Relaxed structures: R-3m RbLaO2(0001) on Fm-3m Mg2Sn(111)

12 cells of RbLaO2(0001) on 7 of Mg2Sn(111), with [1-100] along [2-31]; the film is strained by −2.2% and −2.2% in the plane and +1.6% along its normal. The learned potential PET-MAD placed the film on the substrate, for up to three pairs of terminations. DFT then relaxed up to 6 Å on each side of the interface, with the rest of the substrate held and the rest of the film rigid, and the same atoms of each slab alone.

The interface (36 La, 84 Mg, 72 O, 36 Rb and 42 Sn atoms), relaxed in r2SCAN+rVV10:
270
Lattice="-2.382 12.3774 0 -9.5282 -8.2516 0 0 0 57.6" pbc="T T F"
Mg -7.144 -4.127 7.111
Mg -9.526 -0.001 7.111
Mg -4.762 -0.001 7.111
Mg -11.908 4.125 7.111
Mg -7.144 4.125 7.111
Mg -2.38 4.125 7.111
Mg -4.762 8.251 7.111
Sn -9.528 -2.752 7.761
Sn -4.764 -2.752 7.761
Sn -7.147 1.374 7.761
Sn -2.382 1.374 7.761
Sn -9.528 5.499 7.761
Sn -4.765 5.5 7.761
Sn -2.382 9.625 7.761
Mg -9.525 -5.503 8.85
Mg -7.143 -1.377 8.85
Mg -2.379 -1.377 8.85
Mg -9.525 2.749 8.85
Mg -4.761 2.749 8.85
Mg -7.143 6.875 8.85
Mg -2.379 6.875 8.85
Mg -9.525 -2.752 10.734
Mg -4.761 -2.752 10.734
Mg -7.143 1.374 10.734
Mg -2.379 1.374 10.734
Mg -9.525 5.5 10.734
Mg -4.761 5.5 10.734
Mg -2.379 9.626 10.734
Sn -9.528 -5.501 11.739
Sn -7.146 -1.375 11.739
Sn -2.382 -1.375 11.739
Sn -9.528 2.751 11.739
Sn -4.764 2.75 11.739
Sn -7.146 6.876 11.739
Sn -2.382 6.876 11.739
Mg -7.146 -4.126 12.712
Mg -9.528 0 12.712
Mg -4.764 0 12.712
Mg 0 0 12.712
Mg -7.146 4.126 12.712
Mg -2.382 4.126 12.712
Mg -4.764 8.252 12.712
Mg -9.528 -5.501 14.657
Mg -7.146 -1.375 14.657
Mg -2.382 -1.375 14.657
Mg -9.528 2.751 14.657
Mg -4.764 2.75 14.657
Mg -7.146 6.876 14.657
Mg -2.382 6.876 14.657
Sn -7.146 -4.126 15.629
Sn -9.528 0 15.629
Sn -4.764 0 15.629
Sn 0 0 15.629
Sn -7.146 4.126 15.629
Sn -2.382 4.126 15.629
Sn -4.764 8.252 15.629
Mg -9.528 -2.751 16.602
Mg -4.764 -2.751 16.602
Mg -7.146 1.375 16.602
Mg -2.382 1.375 16.602
Mg -9.528 5.501 16.602
Mg -4.764 5.501 16.602
Mg -2.382 9.627 16.602
Mg -7.146 -4.126 18.547
Mg -9.528 0 18.547
Mg -4.764 0 18.547
Mg 0 0 18.547
Mg -7.146 4.126 18.547
Mg -2.382 4.126 18.547
Mg -4.764 8.252 18.547
Sn -9.528 -2.751 19.519
Sn -4.764 -2.751 19.519
Sn -7.146 1.375 19.519
Sn -2.382 1.375 19.519
Sn -9.528 5.501 19.519
Sn -4.764 5.501 19.519
Sn -2.382 9.627 19.519
Mg -9.528 -5.501 20.491
Mg -7.146 -1.375 20.491
Mg -2.382 -1.375 20.491
Mg -9.528 2.751 20.491
Mg -4.764 2.75 20.491
Mg -7.146 6.876 20.491
Mg -2.382 6.876 20.491
Mg -9.528 -2.751 22.436
Mg -4.764 -2.751 22.436
Mg -7.146 1.375 22.436
Mg -2.382 1.375 22.436
Mg -9.528 5.501 22.436
Mg -4.764 5.501 22.436
Mg -2.382 9.627 22.436
Sn -9.528 -5.501 23.409
Sn -7.146 -1.375 23.409
Sn -2.382 -1.375 23.409
Sn -9.528 2.751 23.409
Sn -4.764 2.75 23.409
Sn -7.146 6.876 23.409
Sn -2.382 6.876 23.409
Mg -7.142 -4.134 24.408
Mg -9.53 -0.007 24.404
Mg -4.769 0 24.401
Mg -0.004 0.003 24.394
Mg -7.144 4.128 24.4
Mg -2.375 4.123 24.409
Mg -4.763 8.242 24.4
Mg -9.507 -5.467 26.293
Mg -7.162 -1.415 26.287
Mg -2.41 -1.389 26.276
Mg -9.543 2.774 26.278
Mg -4.744 2.796 26.288
Mg -2.379 6.846 26.294
Mg -7.139 6.877 26.294
Sn -9.527 -8.242 27.369
Sn -7.142 -4.136 27.435
Sn -9.544 -0.01 27.388
Sn -4.772 0.002 27.378
Sn -7.132 4.141 27.391
Sn -2.359 4.131 27.435
Sn -4.778 8.232 27.395
Mg -7.156 1.38 27.776
Mg -2.376 1.358 27.855
Mg -2.405 9.643 27.89
Mg -4.765 -2.726 28.039
Mg -9.522 5.466 27.984
Mg -9.51 -2.739 28.127
Mg -4.75 5.478 28.095
Rb -9.552 -5.653 31.263
Rb -5.94 -4.953 31.295
Rb -10.698 0.546 31.314
Rb -7.16 1.233 31.316
Rb -3.63 1.967 31.292
Rb -4.752 8.172 31.317
O -7.964 -4.175 33.012
O -4.391 -3.479 33.023
O -9.148 2.01 33.041
O -5.585 2.704 33.031
O -2.012 3.394 33.022
O -3.191 9.586 33.04
O -9.194 -7.391 33.226
O -10.383 -1.202 33.232
O -6.819 -0.512 33.238
O -3.247 0.178 33.227
O -8.003 5.671 33.236
O -4.431 6.363 33.228
La -9.975 -3.344 34.168
La -6.405 -2.653 34.171
La -2.829 -1.959 34.183
La -11.166 2.851 34.178
La -7.594 3.537 34.182
La -4.019 4.227 34.18
La -7.592 -6.104 34.455
La -8.781 0.081 34.48
La -5.207 0.771 34.468
La -1.637 1.461 34.45
La -6.399 6.96 34.462
La -2.826 7.647 34.468
O -8.37 -2.057 35.504
O -4.799 -1.365 35.504
O -1.227 -0.672 35.504
O -9.562 4.142 35.507
O -5.986 4.83 35.507
O -2.414 5.512 35.503
O -9.59 -5.348 35.603
O -6.015 -4.659 35.604
O -10.781 0.839 35.616
O -7.204 1.528 35.617
O -3.631 2.217 35.608
O -4.825 8.406 35.609
Rb -9.18 -7.471 37.613
Rb -7.989 -4.032 37.613
Rb -4.416 -3.345 37.613
Rb -10.371 -1.282 37.613
Rb -6.798 -0.594 37.613
Rb -3.225 0.093 37.613
Rb -9.18 2.156 37.613
Rb -5.607 2.844 37.613
Rb -2.034 3.532 37.613
Rb -7.989 5.595 37.613
Rb -4.416 6.282 37.613
Rb -3.225 9.72 37.613
O -7.592 -6.094 39.681
O -9.974 -3.344 39.681
O -6.401 -2.656 39.681
O -2.828 -1.969 39.681
O -8.783 0.094 39.681
O -5.21 0.782 39.681
O -1.637 1.47 39.681
O -11.166 2.845 39.681
O -7.592 3.533 39.681
O -4.019 4.22 39.681
O -6.401 6.971 39.681
O -2.828 7.658 39.681
La -9.578 -5.407 40.912
La -6.004 -4.72 40.912
La -8.387 -1.969 40.912
La -4.813 -1.282 40.912
La -1.24 -0.594 40.912
La -10.768 0.781 40.912
La -7.196 1.469 40.912
La -3.622 2.157 40.912
La -9.578 4.219 40.912
La -6.004 4.907 40.912
La -2.431 5.595 40.912
La -4.813 8.345 40.912
O -9.181 -7.47 42.142
O -7.99 -4.032 42.142
O -4.417 -3.344 42.142
O -10.372 -1.281 42.142
O -6.798 -0.594 42.142
O -3.226 0.094 42.142
O -9.181 2.157 42.142
O -5.608 2.844 42.142
O -2.034 3.532 42.142
O -7.99 5.595 42.142
O -4.417 6.283 42.142
O -3.226 9.721 42.142
Rb -7.592 -6.095 44.21
Rb -9.974 -3.345 44.21
Rb -6.401 -2.657 44.21
Rb -2.828 -1.969 44.21
Rb -8.783 0.093 44.21
Rb -5.21 0.781 44.21
Rb -1.637 1.469 44.21
Rb -11.165 2.844 44.21
Rb -7.592 3.532 44.21
Rb -4.019 4.219 44.21
Rb -6.401 6.97 44.21
Rb -2.828 7.657 44.21
O -9.574 -5.458 46.186
O -6.001 -4.77 46.186
O -10.765 0.731 46.186
O -7.192 1.419 46.186
O -3.619 2.106 46.186
O -4.81 8.295 46.186
O -8.405 -1.9 46.277
O -4.832 -1.212 46.277
O -1.259 -0.524 46.277
O -9.596 4.289 46.277
O -6.023 4.977 46.277
O -2.45 5.664 46.277
La -8 -4.022 47.361
La -4.427 -3.334 47.361
La -9.191 2.167 47.361
La -5.618 2.855 47.361
La -2.045 3.542 47.361
La -3.236 9.731 47.361
La -9.188 -7.474 47.618
La -10.379 -1.286 47.618
La -6.806 -0.598 47.618
La -3.232 0.09 47.618
La -7.997 5.591 47.618
La -4.424 6.278 47.618
O -9.969 -3.411 48.574
O -6.396 -2.723 48.574
O -2.823 -2.036 48.574
O -11.16 2.778 48.574
O -7.587 3.465 48.574
O -4.014 4.153 48.574
O -7.622 -5.975 48.763
O -8.813 0.214 48.763
O -5.24 0.902 48.763
O -1.667 1.589 48.763
O -6.431 7.091 48.763
O -2.858 7.778 48.763
Rb -9.624 -5.189 50.557
Rb -6.051 -4.501 50.557
Rb -10.815 1 50.557
Rb -7.242 1.688 50.557
Rb -3.669 2.375 50.557
Rb -4.86 8.564 50.557

The strained slab of R-3m RbLaO2(0001) alone (36 La, 72 O and 36 Rb atoms), relaxed in r2SCAN+rVV10:
144
Lattice="-2.382 12.3774 0 -9.5282 -8.2516 0 0 0 33.6" pbc="T T F"
Rb -9.536 -5.63 7.206
Rb -5.963 -4.942 7.206
Rb -10.727 0.559 7.206
Rb -7.154 1.247 7.206
Rb -3.581 1.934 7.206
Rb -4.772 8.123 7.206
O -7.963 -4.179 8.887
O -4.39 -3.492 8.887
O -9.154 2.01 8.887
O -5.581 2.697 8.887
O -2.008 3.385 8.887
O -3.199 9.573 8.887
O -9.198 -7.392 9.102
O -10.389 -1.204 9.102
O -6.816 -0.516 9.102
O -3.243 0.172 9.102
O -8.007 5.673 9.102
O -4.434 6.36 9.102
La -9.978 -3.34 10.065
La -6.405 -2.652 10.065
La -2.831 -1.965 10.065
La -11.169 2.849 10.065
La -7.596 3.536 10.065
La -4.023 4.224 10.065
La -7.592 -6.107 10.351
La -8.783 0.082 10.351
La -5.21 0.77 10.351
La -1.637 1.457 10.351
La -6.401 6.959 10.351
La -2.828 7.646 10.351
O -8.372 -2.054 11.382
O -4.799 -1.366 11.382
O -1.226 -0.678 11.382
O -9.563 4.135 11.382
O -5.99 4.823 11.382
O -2.417 5.51 11.382
O -9.592 -5.344 11.485
O -6.019 -4.656 11.485
O -10.783 0.845 11.485
O -7.21 1.532 11.485
O -3.636 2.22 11.485
O -4.828 8.409 11.485
Rb -9.181 -7.47 13.501
Rb -7.99 -4.032 13.501
Rb -4.417 -3.344 13.501
Rb -10.373 -1.281 13.501
Rb -6.799 -0.593 13.501
Rb -3.226 0.094 13.501
Rb -9.182 2.157 13.501
Rb -5.608 2.845 13.501
Rb -2.035 3.532 13.501
Rb -7.99 5.595 13.501
Rb -4.417 6.283 13.501
Rb -3.226 9.721 13.501
O -7.594 -6.094 15.57
O -9.976 -3.343 15.57
O -6.403 -2.656 15.57
O -2.83 -1.968 15.57
O -8.785 0.095 15.57
O -5.212 0.783 15.57
O -1.639 1.47 15.57
O -11.167 2.846 15.57
O -7.594 3.533 15.57
O -4.021 4.221 15.57
O -6.403 6.971 15.57
O -2.83 7.659 15.57
La -9.579 -5.407 16.8
La -6.006 -4.719 16.8
La -8.388 -1.969 16.8
La -4.815 -1.281 16.8
La -1.242 -0.593 16.8
La -10.77 0.782 16.8
La -7.197 1.47 16.8
La -3.624 2.157 16.8
La -9.579 4.22 16.8
La -6.006 4.908 16.8
La -2.433 5.596 16.8
La -4.815 8.346 16.8
O -9.182 -7.469 18.03
O -7.991 -4.031 18.03
O -4.418 -3.344 18.03
O -10.373 -1.281 18.03
O -6.8 -0.593 18.03
O -3.227 0.095 18.03
O -9.182 2.157 18.03
O -5.609 2.845 18.03
O -2.036 3.533 18.03
O -7.991 5.596 18.03
O -4.418 6.283 18.03
O -3.227 9.722 18.03
Rb -7.593 -6.095 20.098
Rb -9.976 -3.344 20.098
Rb -6.402 -2.656 20.098
Rb -2.829 -1.969 20.098
Rb -8.784 0.094 20.098
Rb -5.211 0.782 20.098
Rb -1.638 1.47 20.098
Rb -11.167 2.845 20.098
Rb -7.593 3.532 20.098
Rb -4.02 4.22 20.098
Rb -6.402 6.971 20.098
Rb -2.829 7.658 20.098
O -9.576 -5.457 22.074
O -6.003 -4.769 22.074
O -10.767 0.732 22.074
O -7.194 1.419 22.074
O -3.621 2.107 22.074
O -4.812 8.296 22.074
O -8.407 -1.899 22.166
O -4.834 -1.211 22.166
O -1.261 -0.524 22.166
O -9.598 4.29 22.166
O -6.025 4.978 22.166
O -2.452 5.665 22.166
La -8.001 -4.021 23.249
La -4.428 -3.333 23.249
La -9.192 2.168 23.249
La -5.619 2.855 23.249
La -2.046 3.543 23.249
La -3.237 9.732 23.249
La -9.189 -7.474 23.506
La -10.38 -1.285 23.506
La -6.807 -0.597 23.506
La -3.234 0.09 23.506
La -7.998 5.591 23.506
La -4.425 6.279 23.506
O -9.97 -3.41 24.462
O -6.397 -2.723 24.462
O -2.824 -2.035 24.462
O -11.162 2.778 24.462
O -7.589 3.466 24.462
O -4.015 4.154 24.462
O -7.624 -5.974 24.651
O -8.815 0.215 24.651
O -5.242 0.902 24.651
O -1.669 1.59 24.651
O -6.433 7.091 24.651
O -2.86 7.779 24.651
Rb -9.626 -5.188 26.445
Rb -6.053 -4.5 26.445
Rb -10.817 1.001 26.445
Rb -7.244 1.688 26.445
Rb -3.671 2.376 26.445
Rb -4.862 8.565 26.445
